Relaxed structures from a DFT study of cleavage through a sheet of Zn on Cu sites in the (111) plane of Cu (Fm-3m); 4.52 Zn per nm² or 1 per 4 primitive cells of the plane, neutral cell, cut between atomic planes 2.06 Å apart

They can include metastable forms, forms that only their symmetry keeps from distorting, and reference structures, such as a clean host or a free molecule. Many lattices were held, and may come from another functional. Learned potentials proposed many of the starting structures, and made any amorphous part.

A slab (27 Cu and 1 Zn atoms), relaxed in r2SCAN with the first 4 atoms held:
28
Lattice="5.0534 0 0 2.5267 4.3764 0 0 0 24.9" pbc="T T F"
Cu 1.264 0.729 12.439
Cu 3.791 0.729 12.439
Cu 2.528 2.917 12.439
Cu 5.054 2.917 12.439
Cu 1.264 0.729 6.288
Cu 3.791 0.729 6.288
Cu 2.527 2.917 6.288
Cu 5.054 2.917 6.288
Cu 2.528 1.458 8.331
Cu 5.054 1.458 8.331
Cu 3.791 3.646 8.331
Cu 6.318 3.646 8.33
Cu 1.264 2.188 10.382
Cu 3.791 2.188 10.381
Cu 2.527 4.376 10.382
Cu 5.054 4.376 10.382
Cu 2.526 1.458 14.506
Cu 5.055 1.458 14.506
Cu 3.791 3.648 14.506
Cu 6.318 3.646 14.499
Cu 3.791 2.188 16.545
Cu 1.264 2.189 16.554
Cu 2.526 4.375 16.554
Cu 5.055 4.375 16.554
Cu 3.791 0.73 18.594
Cu 2.528 2.917 18.594
Cu 5.053 2.917 18.594
Zn 1.264 0.729 18.734

A periodic cell of the crystal with a sheet of the guest (Cu27Zn), relaxed in r2SCAN with its height free:
{"group": "R-3m", "cell": {"a": 5.053, "c": 43.502}, "sites": [["Cu", "6c", 0, 0, 0.143], ["Cu", "6c", 0, 0, 0.2855], ["Cu", "6c", 0, 0, 0.4289], ["Cu", "9e", 0, 0.5, 0], ["Cu", "18h", 0, 0.5, 0.857], ["Cu", "18h", 0.0001, 0.5, 0.5712], ["Cu", "18h", 0.0011, 0.5006, 0.2853], ["Zn", "3a", 0, 0, 0]]}
